Relaxed structures from a DFT study of one H2 molecule in porous organosilicate glass (SiCOH) with two methyl groups to three Si (modelled as Si27C18O45H54)

They can include metastable forms, forms that only their symmetry keeps from distorting, and reference structures, such as a clean host or a free molecule. Many lattices were held, and may come from another functional. Learned potentials proposed many of the starting structures, and made any amorphous part.

A cell of the film with one added H2 (18 C, 56 H, 45 O and 27 Si atoms), relaxed in r2SCAN+rVV10:
146
Lattice="13.3844 -0.1208 0.0651 -0.1024 13.5384 -0.6705 0.1121 -0.6492 11.4552" pbc="T T T"
C 0.874 7.934 0.189
C 7.547 11.947 0.159
O 10.374 12.144 0.193
O 6.142 4.775 0.33
H 11.305 5.251 0.308
H 0.469 6.918 0.26
H 7.55 10.866 0.332
H 2.712 0.246 0.374
Si 8.514 2.014 0.521
H 0.086 8.645 0.454
Si 11.838 11.524 0.517
H 1.847 12.395 0.471
H 6.622 12.355 0.579
C 2.608 13.166 0.608
H 3.583 12.675 0.67
O 12.234 1.334 0.778
O 5.075 1.601 0.876
H 1.677 8.012 0.923
Si 9.03 12.726 0.917
O 9.115 0.807 1.406
O 11.729 10.181 1.401
O 12.7 12.627 1.353
O 7.899 3.152 1.49
H 1.756 10.472 1.534
H 4.069 6.724 1.59
Si 6.723 4.264 1.762
H 3.73 6.328 2.123
Si 12.747 0.717 2.176
H 8.223 6.144 2.182
H 2.826 9.24 2.211
C 2.297 10.171 2.435
O 0.843 1.386 2.466
Si 4.979 1.998 2.451
H 11.082 7.352 2.459
H 9.613 8.336 2.505
O 9.098 12.381 2.499
O 5.519 3.532 2.599
H 3.049 10.939 2.642
Si 2.306 0.707 2.711
C 7.4 5.669 2.724
O 3.413 1.896 2.883
H 6.629 6.424 2.908
C 10.578 8.164 2.993
Si 11.581 9.703 2.958
H 7.048 0.857 3.16
O 11.712 1.146 3.337
H 5.626 -0.161 3.473
C 6.004 0.868 3.489
O 13.06 9.427 3.553
H 7.784 5.331 3.69
O 10.86 10.891 3.803
Si 1.185 9.974 3.896
H 1.992 5.354 4.036
H 10.382 7.83 4.016
Si 9.707 12.029 3.965
O 2.232 -0.107 4.127
H 4.744 8.333 4.151
H 5.994 1.211 4.529
H 3.486 4.534 4.511
Si 1.115 12.962 4.634
H 4.662 10.029 4.652
H 7.886 10.55 4.696
H 1.913 3.78 4.819
C 2.453 4.732 4.812
O 1.142 11.358 4.751
Si 11.794 0.738 4.922
O 1.765 8.821 4.884
C 4.623 8.998 5.013
O 13.104 -0.209 5.06
C 8.366 11.456 5.081
H 7.596 12.228 5.182
O 10.489 -0.17 5.272
H 12.256 7.563 5.533
H 12.696 2.886 5.633
H 5.477 8.842 5.68
H 3.456 2.469 5.755
Si 3.041 8.609 5.876
C 11.914 2.212 6.001
H 4.186 11.981 5.994
H 4.447 1.065 6.14
H 10.98 2.78 6.051
H 8.759 11.238 6.079
O 3.062 7.062 6.337
Si 2.33 5.614 6.416
H 5.593 12.959 6.465
C 3.846 1.867 6.578
C 12.336 7.918 6.564
H 12.956 8.819 6.554
O 1.679 0.032 6.714
O 0.756 5.817 6.775
C 4.914 12.164 6.791
H 11.333 8.186 6.913
H 5.505 11.251 6.919
H 12.193 1.923 7.019
H 4.496 2.502 7.187
O 2.859 9.542 7.187
H 11.729 11.982 7.199
H 9.742 0.779 7.408
Si 2.505 1.117 7.588
O 3.079 4.811 7.628
Si 13.053 6.611 7.636
H 11.231 10.381 7.774
O 1.44 2.22 8.136
O 11.835 5.643 8.142
C 11.521 11.386 8.095
H 8.352 1.549 8.2
H 7.432 3.93 8.197
C 9.266 0.971 8.373
O 0.839 10.727 8.365
Si 4.087 12.623 8.375
Si 2.335 10.148 8.583
H 10.674 11.839 8.618
H 8.966 0.01 8.802
O 3.132 0.308 8.855
O 10.737 3.349 8.947
O 0.416 7.383 8.867
O 3.34 11.336 9.026
C 7.504 4.252 9.24
Si 3.281 4.995 9.228
H 7.633 5.34 9.238
Si 12.992 11.318 9.194
Si 11.789 4.535 9.33
O 13.289 3.911 9.404
Si 10.388 1.867 9.517
Si 1.13 3.007 9.519
O 0.086 12.927 9.597
O 11.796 1.064 9.685
H 8.406 3.818 9.672
O 4.816 4.796 9.652
O 2.804 6.47 9.653
O 2.296 9.024 9.747
Si 1.624 7.551 9.946
O 5.545 2.267 10.038
O 2.421 3.85 9.994
O 5.317 -0.401 10.095
Si 5.997 3.837 10.201
H 7.63 11.471 10.534
O 12.67 10.495 10.577
Si 12.964 0.701 10.739
O 0.76 1.924 10.659
Si 5.852 0.901 10.866
C 11.259 5.29 10.925
H 10.187 5.512 10.879
O 7.458 0.754 11.024
O 9.738 2.026 11.01
H 11.786 6.225 11.133

A cell of the film with one added H2 (18 C, 56 H, 45 O and 27 Si atoms), relaxed in r2SCAN+rVV10:
146
Lattice="13.3844 -0.1208 0.0651 -0.1024 13.5384 -0.6705 0.1121 -0.6492 11.4552" pbc="T T T"
H 0.45 6.907 0.236
C 0.877 7.914 0.181
C 7.545 11.942 0.162
O 10.373 12.145 0.19
O 6.114 4.781 0.341
H 11.247 5.269 0.291
H 7.548 10.862 0.339
H 2.726 0.248 0.375
Si 8.513 2.006 0.505
H 0.107 8.638 0.464
Si 11.835 11.524 0.517
H 1.856 12.395 0.464
H 6.62 12.351 0.583
C 2.619 13.165 0.607
H 3.593 12.672 0.67
O 12.239 1.334 0.773
O 5.098 1.59 0.889
H 1.686 7.96 0.913
Si 9.028 12.724 0.915
O 9.107 0.806 1.402
O 11.727 10.184 1.404
O 12.7 12.628 1.35
O 7.895 3.153 1.464
H 1.734 10.479 1.53
H 0.296 4.122 1.566
Si 6.722 4.262 1.759
H 13.301 4.524 2.004
Si 12.752 0.718 2.172
H 8.236 6.132 2.166
H 2.802 9.237 2.185
C 2.283 10.168 2.424
O 0.851 1.383 2.458
Si 4.99 1.992 2.462
H 11.074 7.354 2.457
H 9.607 8.341 2.506
O 9.1 12.382 2.497
O 5.532 3.525 2.61
H 3.041 10.931 2.627
Si 2.313 0.704 2.71
C 7.415 5.663 2.716
O 3.421 1.891 2.883
H 6.651 6.422 2.906
C 10.572 8.166 2.993
Si 11.578 9.704 2.961
H 7.056 0.853 3.181
O 11.719 1.15 3.333
H 5.633 -0.166 3.49
C 6.01 0.863 3.506
O 13.056 9.425 3.558
H 7.805 5.322 3.679
O 10.857 10.891 3.807
Si 1.183 9.973 3.893
H 2.063 5.383 4.01
H 10.376 7.831 4.016
Si 9.707 12.032 3.964
O 2.234 -0.107 4.127
H 4.754 8.359 4.148
H 5.996 1.207 4.546
H 3.512 4.514 4.525
Si 1.114 12.962 4.632
H 4.662 10.049 4.667
H 7.88 10.561 4.691
O 1.143 11.357 4.747
H 1.908 3.808 4.779
C 2.477 4.742 4.796
Si 11.797 0.74 4.918
O 1.77 8.822 4.881
C 4.626 9.013 5.017
O 13.104 -0.212 5.056
C 8.361 11.466 5.077
H 7.592 12.24 5.171
O 10.49 -0.165 5.266
H 12.252 7.573 5.533
H 12.71 2.881 5.63
H 5.479 8.854 5.684
H 3.441 2.467 5.75
Si 3.044 8.613 5.875
C 11.921 2.214 5.995
H 10.991 2.789 6.037
H 4.187 11.989 5.994
H 4.436 1.067 6.138
H 8.747 11.249 6.078
O 3.071 7.067 6.336
Si 2.338 5.617 6.404
H 5.588 12.968 6.476
C 3.835 1.87 6.575
C 12.337 7.921 6.566
H 12.957 8.822 6.56
O 1.673 0.032 6.713
O 0.762 5.82 6.755
C 4.91 12.17 6.796
H 11.337 8.187 6.923
H 5.503 11.259 6.924
H 12.192 1.926 7.016
H 4.485 2.508 7.18
O 2.859 9.544 7.186
H 11.731 11.983 7.199
H 9.76 0.77 7.396
Si 2.497 1.119 7.587
O 3.079 4.811 7.618
Si 13.06 6.606 7.626
H 11.226 10.385 7.774
O 1.429 2.223 8.133
O 11.846 5.632 8.127
C 11.52 11.388 8.094
H 8.369 1.542 8.183
H 7.456 3.913 8.225
C 9.281 0.964 8.36
O 0.833 10.717 8.363
Si 4.077 12.626 8.377
Si 2.33 10.145 8.583
H 10.673 11.844 8.617
H 8.978 0.004 8.789
O 3.123 0.311 8.856
O 10.743 3.345 8.942
O 0.422 7.372 8.86
O 3.329 11.338 9.027
Si 3.286 4.993 9.217
Si 12.99 11.314 9.194
C 7.514 4.238 9.268
Si 11.789 4.536 9.325
H 7.65 5.326 9.265
O 13.289 3.914 9.427
Si 10.399 1.86 9.508
Si 1.131 3.008 9.52
O 4.822 4.79 9.634
O 2.813 6.467 9.648
O 0.092 12.92 9.599
O 11.81 1.064 9.678
H 8.408 3.801 9.714
O 2.295 9.02 9.746
Si 1.628 7.543 9.94
O 2.427 3.848 9.986
O 5.304 -0.403 10.102
O 5.538 2.264 10.051
Si 5.992 3.834 10.21
H 7.624 11.461 10.536
O 12.666 10.491 10.576
Si 12.973 0.698 10.736
O 0.773 1.918 10.659
H 10.17 5.553 10.829
Si 5.853 0.895 10.869
C 11.236 5.309 10.904
O 7.462 0.744 11.006
O 9.746 2.011 11
H 11.777 6.234 11.121

A cell of the film with one added H2 (18 C, 56 H, 45 O and 27 Si atoms), relaxed in r2SCAN+rVV10:
146
Lattice="13.3844 -0.1208 0.0651 -0.1024 13.5384 -0.6705 0.1121 -0.6492 11.4552" pbc="T T T"
C 0.901 7.901 0.198
C 7.554 11.941 0.154
O 10.379 12.157 0.193
O 6.073 4.768 0.34
H 11.302 5.227 0.309
H 0.491 6.887 0.26
H 7.558 10.861 0.332
H 2.72 0.253 0.363
Si 8.508 2.008 0.505
H 0.121 8.612 0.486
Si 11.839 11.528 0.517
H 1.859 12.397 0.456
H 6.624 12.349 0.565
C 2.618 13.171 0.595
H 3.594 12.682 0.656
O 12.24 1.33 0.768
O 5.1 1.605 0.891
H 1.716 7.964 0.921
Si 9.03 12.729 0.916
O 9.099 0.811 1.41
O 11.725 10.186 1.401
O 12.708 12.628 1.351
O 7.886 3.162 1.452
H 1.759 10.468 1.534
Si 6.708 4.265 1.753
H 8.162 6.192 2.082
Si 12.755 0.718 2.169
H 2.829 9.239 2.215
C 2.298 10.169 2.437
O 0.851 1.388 2.457
Si 4.992 1.992 2.468
H 11.088 7.353 2.457
H 9.615 8.332 2.491
O 9.097 12.381 2.498
O 5.536 3.525 2.628
H 3.048 10.939 2.644
Si 2.313 0.706 2.702
C 7.403 5.682 2.683
O 3.423 1.89 2.886
H 6.622 6.405 2.937
C 10.577 8.163 2.987
Si 11.579 9.704 2.957
H 7.054 0.837 3.172
O 11.718 1.151 3.327
H 5.626 -0.168 3.497
C 6.012 0.858 3.507
H 7.876 5.349 3.611
O 13.058 9.427 3.551
O 10.856 10.889 3.805
Si 1.182 9.975 3.896
H 1.921 5.317 4.026
H 10.374 7.829 4.008
Si 9.708 12.032 3.964
O 2.235 -0.118 4.112
H 4.759 8.339 4.163
H 6.01 1.205 4.545
H 3.418 4.495 4.483
Si 1.118 12.964 4.624
H 4.654 10.033 4.665
H 7.875 10.57 4.699
O 1.137 11.36 4.749
H 1.848 3.755 4.835
C 2.393 4.704 4.802
Si 11.799 0.744 4.913
O 1.76 8.823 4.887
C 4.621 9.001 5.024
O 13.11 -0.201 5.053
C 8.364 11.471 5.082
H 7.601 12.25 5.182
O 10.495 -0.167 5.263
H 5.8 4.738 5.535
H 12.698 2.892 5.626
H 12.232 7.587 5.558
H 5.469 8.852 5.7
H 3.486 2.492 5.777
Si 3.036 8.596 5.874
C 11.915 2.218 5.992
H 10.981 2.785 6.04
H 4.211 11.974 5.999
H 4.458 1.068 6.139
H 8.754 11.251 6.081
H 5.638 5.085 6.174
O 3.062 7.041 6.303
Si 2.306 5.604 6.398
H 5.603 12.963 6.487
C 3.866 1.87 6.589
C 12.322 7.936 6.59
H 12.946 8.834 6.58
O 1.693 0.038 6.698
O 0.74 5.834 6.773
C 4.929 12.162 6.805
H 11.324 8.207 6.948
H 5.527 11.255 6.939
H 12.192 1.928 7.011
H 4.523 2.485 7.211
O 2.852 9.509 7.199
H 11.716 11.981 7.204
H 9.762 0.763 7.397
Si 2.514 1.117 7.583
O 3.057 4.801 7.609
Si 13.042 6.619 7.648
H 11.218 10.381 7.779
O 1.445 2.218 8.128
C 11.514 11.384 8.099
H 8.372 1.556 8.162
H 7.465 3.932 8.239
O 11.826 5.646 8.15
C 9.275 0.968 8.354
O 0.833 10.713 8.362
Si 4.082 12.615 8.379
Si 2.328 10.134 8.587
H 10.671 11.838 8.63
H 8.955 0.013 8.785
O 3.128 0.299 8.852
O 10.736 3.345 8.944
O 0.408 7.376 8.884
O 3.332 11.324 9.021
Si 3.276 4.99 9.205
Si 12.99 11.312 9.191
C 7.514 4.241 9.288
Si 11.788 4.529 9.331
H 7.651 5.328 9.302
O 13.288 3.905 9.395
Si 10.393 1.857 9.506
Si 1.131 3.004 9.51
O 4.816 4.781 9.61
O 2.811 6.469 9.631
O 0.091 12.92 9.588
O 11.804 1.059 9.673
H 8.402 3.795 9.737
O 2.288 9.02 9.761
Si 1.628 7.54 9.949
O 5.535 2.254 10.038
O 2.419 3.852 9.986
O 5.299 -0.411 10.116
Si 5.979 3.827 10.204
H 7.643 11.459 10.528
O 0.765 1.919 10.649
O 12.668 10.494 10.576
Si 12.97 0.696 10.73
Si 5.85 0.892 10.87
C 11.264 5.275 10.933
H 10.194 5.508 10.888
O 7.459 0.741 11.005
O 9.744 2.005 11
H 11.8 6.203 11.149

A cell of the film with one added H2 (18 C, 56 H, 45 O and 27 Si atoms), relaxed in r2SCAN+rVV10:
146
Lattice="13.3844 -0.1208 0.0651 -0.1024 13.5384 -0.6705 0.1121 -0.6492 11.4552" pbc="T T T"
C 0.9 7.917 0.195
C 7.531 11.94 0.164
O 10.358 12.141 0.183
H 11.319 5.253 0.308
H 0.496 6.902 0.267
H 7.534 10.859 0.339
H 2.724 0.237 0.375
O 6.065 4.756 0.378
Si 8.51 2.004 0.515
H 0.116 8.627 0.474
Si 11.821 11.521 0.509
H 1.839 12.388 0.457
H 6.607 12.348 0.587
C 2.606 13.152 0.605
H 3.576 12.652 0.673
O 12.235 1.337 0.77
O 5.085 1.604 0.883
H 1.713 7.994 0.92
Si 9.017 12.719 0.916
O 12.684 12.624 1.345
O 9.099 0.801 1.413
O 11.714 10.179 1.395
O 7.892 3.155 1.466
H 1.772 10.466 1.541
Si 6.707 4.244 1.785
Si 12.742 0.714 2.169
H 8.192 6.142 2.155
H 2.845 9.249 2.238
O 0.841 1.374 2.461
Si 4.981 1.964 2.466
H 11.076 7.349 2.457
H 9.606 8.332 2.507
C 2.304 10.175 2.45
O 9.095 12.368 2.496
Si 2.301 0.691 2.709
O 5.542 3.487 2.655
C 7.396 5.655 2.728
H 3.045 10.952 2.662
O 3.411 1.877 2.885
H 6.623 6.401 2.939
C 10.572 8.161 2.992
Si 11.576 9.7 2.953
H 7.036 0.806 3.185
O 11.709 1.15 3.33
H 5.613 -0.24 3.386
C 5.981 0.789 3.477
O 13.059 9.42 3.538
H 7.821 5.323 3.679
O 10.862 10.887 3.804
Si 1.178 9.972 3.899
H 2.025 5.352 4.02
H 10.38 7.828 4.016
Si 9.706 12.024 3.963
O 2.225 -0.121 4.125
H 4.746 8.349 4.151
H 5.931 1.069 4.533
H 3.491 4.503 4.525
H 4.639 10.045 4.647
Si 1.105 12.959 4.634
H 7.883 10.551 4.699
H 1.899 3.784 4.812
C 2.458 4.725 4.808
O 1.119 11.355 4.754
Si 11.787 0.744 4.915
O 1.755 8.821 4.892
C 4.613 9.014 5.011
O 13.1 -0.199 5.06
C 8.365 11.457 5.081
H 7.597 12.231 5.177
O 10.484 -0.169 5.262
H 7.155 3.273 5.459
H 12.271 7.584 5.541
H 7.809 2.948 5.605
H 12.683 2.893 5.63
H 3.46 2.435 5.728
H 5.468 8.871 5.679
Si 3.036 8.609 5.876
C 11.901 2.217 5.996
H 10.967 2.784 6.047
H 4.205 11.984 5.996
H 8.757 11.242 6.08
H 4.462 1.052 6.158
O 3.07 7.06 6.327
Si 2.335 5.612 6.409
H 5.615 12.947 6.489
C 3.848 1.857 6.57
C 12.34 7.925 6.577
H 12.953 8.831 6.586
O 1.677 0.025 6.713
O 0.762 5.821 6.774
C 4.925 12.158 6.803
H 11.333 8.182 6.923
H 5.505 11.239 6.936
H 12.18 1.925 7.013
H 4.486 2.512 7.171
O 2.858 9.535 7.192
H 11.755 11.995 7.183
H 9.74 0.785 7.399
Si 2.506 1.113 7.582
O 3.088 4.807 7.617
Si 13.058 6.61 7.639
H 11.225 10.403 7.753
O 1.442 2.219 8.126
O 11.84 5.638 8.139
C 11.528 11.403 8.076
H 8.357 1.567 8.194
H 7.506 3.935 8.296
C 9.265 0.979 8.365
O 0.834 10.716 8.366
Si 4.084 12.62 8.379
Si 2.33 10.143 8.587
H 10.682 11.869 8.591
H 8.953 0.019 8.789
O 3.131 0.306 8.851
O 0.417 7.374 8.877
O 10.737 3.349 8.954
O 3.332 11.334 9.027
Si 3.288 4.991 9.217
Si 12.988 11.316 9.189
C 7.53 4.258 9.341
Si 11.794 4.533 9.33
H 7.654 5.347 9.345
O 13.292 3.905 9.402
Si 10.392 1.862 9.514
Si 1.135 3.004 9.511
O 4.823 4.788 9.642
O 2.812 6.466 9.639
O 0.088 12.921 9.598
O 11.803 1.062 9.675
H 8.414 3.827 9.812
O 2.297 9.02 9.751
Si 1.632 7.542 9.946
O 5.545 2.263 10.044
O 2.426 3.847 9.984
O 5.307 -0.406 10.107
Si 5.985 3.834 10.236
H 7.609 11.463 10.54
O 12.651 10.492 10.567
Si 12.968 0.699 10.733
O 0.767 1.918 10.65
Si 5.851 0.896 10.869
C 11.275 5.294 10.926
H 10.204 5.524 10.885
O 7.458 0.74 11.016
O 9.746 2.004 11.009
H 11.81 6.224 11.131

A cell of the film with one added H2 (18 C, 56 H, 45 O and 27 Si atoms), relaxed in r2SCAN+rVV10:
146
Lattice="13.3844 -0.1208 0.0651 -0.1024 13.5384 -0.6705 0.1121 -0.6492 11.4552" pbc="T T T"
H 0.492 6.927 0.245
C 0.904 7.939 0.178
C 7.528 11.955 0.181
O 10.358 12.147 0.178
H 11.313 5.283 0.298
H 2.711 0.263 0.352
O 6.097 4.788 0.354
H 7.534 10.875 0.357
H 1.846 12.41 0.446
Si 8.52 2.013 0.493
H 0.123 8.654 0.454
Si 11.827 11.535 0.495
H 6.611 12.364 0.616
H 3.583 12.69 0.645
C 2.607 13.182 0.584
O 12.24 1.36 0.763
O 5.093 1.622 0.858
H 1.713 8.008 0.908
Si 9.023 12.734 0.915
O 12.688 12.643 1.326
O 9.108 0.816 1.4
O 7.901 3.164 1.444
O 11.732 10.193 1.381
H 1.8 10.486 1.519
Si 6.726 4.263 1.763
Si 12.743 0.731 2.161
H 8.23 6.142 2.155
H 2.869 9.26 2.205
Si 4.982 1.994 2.438
H 11.155 7.347 2.448
C 2.335 10.188 2.425
O 0.841 1.392 2.457
H 9.665 8.302 2.475
O 9.109 12.397 2.498
O 5.549 3.515 2.621
H 3.082 10.96 2.636
Si 2.308 0.721 2.689
C 7.426 5.66 2.72
O 3.409 1.916 2.85
H 6.662 6.412 2.937
Si 11.602 9.71 2.939
C 10.629 8.151 2.973
H 7.013 0.781 3.138
O 11.708 1.159 3.325
H 5.557 -0.194 3.433
C 5.969 0.821 3.464
O 13.089 9.462 3.528
H 7.844 5.311 3.668
O 10.859 10.879 3.789
Si 1.215 9.992 3.88
H 8.995 2.345 3.993
H 2.042 5.385 4.012
H 10.43 7.818 3.996
Si 9.718 12.028 3.959
O 2.256 -0.09 4.109
H 4.772 8.358 4.153
H 5.968 1.15 4.508
H 3.504 4.526 4.511
H 4.673 10.055 4.648
Si 1.131 12.974 4.608
H 8.72 2.479 4.673
H 7.883 10.563 4.685
O 1.186 11.371 4.743
H 1.908 3.812 4.791
C 2.471 4.75 4.795
Si 11.812 0.73 4.905
O 1.783 8.831 4.867
O 13.119 -0.231 4.998
C 4.639 9.024 5.012
C 8.374 11.461 5.074
H 7.613 12.241 5.18
O 10.514 -0.18 5.269
H 12.288 7.596 5.523
H 3.452 2.473 5.72
H 12.766 2.843 5.654
H 5.49 8.876 5.684
Si 3.055 8.624 5.866
C 11.969 2.181 6.01
H 4.192 12.005 5.971
H 4.44 1.072 6.118
H 11.05 2.768 6.073
H 8.766 11.233 6.07
O 3.084 7.077 6.324
Si 2.349 5.629 6.401
C 3.841 1.879 6.549
H 5.597 12.979 6.45
C 12.357 7.94 6.559
H 12.973 8.844 6.565
O 1.657 0.067 6.689
O 0.777 5.835 6.766
C 4.917 12.184 6.772
H 11.351 8.201 6.902
H 5.505 11.271 6.901
H 12.245 1.862 7.021
H 4.493 2.518 7.152
O 2.862 9.556 7.176
H 11.759 12.027 7.177
H 9.756 0.819 7.373
Si 2.5 1.14 7.564
O 3.101 4.823 7.609
Si 13.072 6.627 7.626
H 11.239 10.427 7.733
O 1.445 2.248 8.122
O 11.854 5.658 8.13
C 11.536 11.426 8.065
H 8.374 1.585 8.184
C 9.286 0.999 8.343
H 7.499 3.991 8.255
O 0.842 10.739 8.356
Si 4.085 12.644 8.353
Si 2.339 10.164 8.572
H 10.687 11.883 8.583
H 8.981 0.033 8.758
O 3.124 0.323 8.828
O 10.754 3.369 8.942
O 0.429 7.398 8.861
O 3.342 11.356 9.008
Si 3.301 5.01 9.208
Si 12.995 11.337 9.178
C 7.542 4.292 9.306
Si 11.805 4.556 9.323
H 7.672 5.379 9.33
O 13.305 3.934 9.411
Si 10.409 1.879 9.497
Si 1.146 3.027 9.511
O 4.837 4.813 9.631
O 2.822 6.486 9.627
O 0.098 12.94 9.595
O 11.821 1.083 9.663
O 2.309 9.042 9.737
H 8.43 3.846 9.755
Si 1.643 7.564 9.932
O 5.571 2.289 10.025
O 2.442 3.867 9.978
O 5.311 -0.376 10.074
Si 6.006 3.861 10.215
O 0.781 1.938 10.647
O 12.653 10.508 10.552
H 7.592 11.476 10.556
Si 12.98 0.719 10.728
Si 5.863 0.916 10.846
C 11.272 5.32 10.913
H 10.202 5.548 10.864
O 7.47 0.746 10.995
O 9.756 2.015 10.99
H 11.803 6.253 11.119

A cell of the film with one added H2 (18 C, 56 H, 45 O and 27 Si atoms), relaxed in r2SCAN+rVV10:
146
Lattice="13.3844 -0.1208 0.0651 -0.1024 13.5384 -0.6705 0.1121 -0.6492 11.4552" pbc="T T T"
H 0.445 6.898 0.25
C 0.861 7.91 0.189
C 7.531 11.937 0.17
O 10.359 12.135 0.204
H 11.242 5.271 0.3
H 7.533 10.856 0.346
H 2.706 0.243 0.386
O 6.111 4.778 0.355
Si 8.496 1.998 0.517
H 0.081 8.625 0.467
Si 11.823 11.512 0.521
H 1.84 12.39 0.478
H 6.606 12.346 0.59
C 2.601 13.161 0.618
H 3.577 12.67 0.679
O 12.229 1.329 0.783
O 5.077 1.584 0.902
H 1.669 7.972 0.92
Si 9.014 12.716 0.927
O 12.694 12.615 1.349
O 9.097 0.798 1.413
O 11.718 10.172 1.408
O 7.876 3.139 1.479
H 1.742 10.459 1.539
Si 6.711 4.254 1.775
Si 12.74 0.704 2.179
H 8.243 6.106 2.199
H 2.814 9.23 2.216
C 2.285 10.161 2.44
O 0.832 1.374 2.479
Si 4.973 1.988 2.475
H 11.099 7.338 2.461
H 9.617 8.304 2.503
O 9.08 12.373 2.509
O 5.514 3.521 2.622
H 3.037 10.93 2.642
Si 2.298 0.699 2.723
C 7.409 5.648 2.738
O 3.404 1.888 2.897
H 6.652 6.417 2.917
H 10.714 3.598 3.025
C 10.582 8.142 2.995
Si 11.571 9.691 2.965
H 10.629 4.336 3.087
H 7.042 0.856 3.192
O 11.695 1.126 3.336
H 5.624 -0.17 3.498
C 5.996 0.861 3.517
O 13.051 9.426 3.563
H 7.782 5.302 3.707
O 10.838 10.872 3.808
Si 1.177 9.968 3.904
H 2.03 5.36 4.029
H 10.386 7.805 4.017
Si 9.691 12.015 3.973
O 2.227 -0.114 4.139
H 4.748 8.334 4.171
H 3.503 4.521 4.53
H 5.98 1.202 4.557
Si 1.103 12.954 4.64
H 4.648 10.032 4.663
H 7.865 10.544 4.705
H 1.917 3.785 4.807
C 2.468 4.731 4.813
O 1.14 11.35 4.761
Si 11.783 0.722 4.923
O 1.757 8.814 4.892
C 4.615 9.002 5.029
O 13.093 -0.227 5.053
C 8.349 11.447 5.09
H 7.583 12.222 5.193
O 10.479 -0.186 5.278
H 12.259 7.548 5.527
H 12.68 2.877 5.619
H 5.466 8.855 5.701
H 3.447 2.461 5.76
Si 3.031 8.605 5.887
C 11.906 2.2 5.997
H 4.17 11.979 6.007
H 4.425 1.048 6.147
H 10.97 2.762 6.053
H 8.743 11.226 6.088
O 3.056 7.059 6.349
Si 2.331 5.606 6.419
H 5.577 12.951 6.489
C 3.83 1.855 6.584
C 12.329 7.9 6.559
H 12.943 8.805 6.558
O 1.65 0.032 6.723
O 0.755 5.801 6.777
C 4.893 12.159 6.81
H 11.323 8.161 6.903
H 5.479 11.244 6.942
H 12.196 1.915 7.013
H 4.484 2.484 7.196
O 2.847 9.539 7.197
H 11.704 11.99 7.21
H 9.746 0.754 7.409
Si 2.483 1.115 7.593
O 3.081 4.803 7.63
Si 13.046 6.593 7.632
H 11.215 10.379 7.763
O 1.421 2.225 8.136
O 11.828 5.62 8.129
C 11.499 11.381 8.097
H 8.352 1.53 8.189
H 7.409 3.904 8.223
C 9.264 0.952 8.371
O 0.813 10.712 8.364
Si 4.058 12.621 8.389
Si 2.31 10.141 8.59
H 10.648 11.822 8.626
H 8.96 -0.007 8.802
O 3.105 0.306 8.863
O 10.72 3.337 8.948
O 0.399 7.366 8.868
O 3.306 11.334 9.038
Si 3.27 4.989 9.23
Si 12.969 11.306 9.197
C 7.488 4.229 9.265
Si 11.769 4.526 9.329
H 7.628 5.316 9.259
O 13.266 3.899 9.431
Si 10.379 1.852 9.518
Si 1.115 3.002 9.526
O 2.792 6.465 9.65
O 0.069 12.911 9.604
O 11.792 1.059 9.689
H 8.386 3.787 9.697
O 4.803 4.789 9.663
O 2.271 9.016 9.753
Si 1.606 7.538 9.946
O 2.405 3.848 9.996
O 5.284 -0.406 10.114
O 5.521 2.26 10.069
Si 5.976 3.83 10.226
H 7.612 11.457 10.545
O 12.645 10.48 10.577
Si 12.957 0.691 10.744
O 0.761 1.905 10.659
H 10.155 5.542 10.84
Si 5.835 0.889 10.883
C 11.223 5.304 10.908
O 7.443 0.733 11.021
O 9.725 2.005 11.009
H 11.759 6.234 11.116
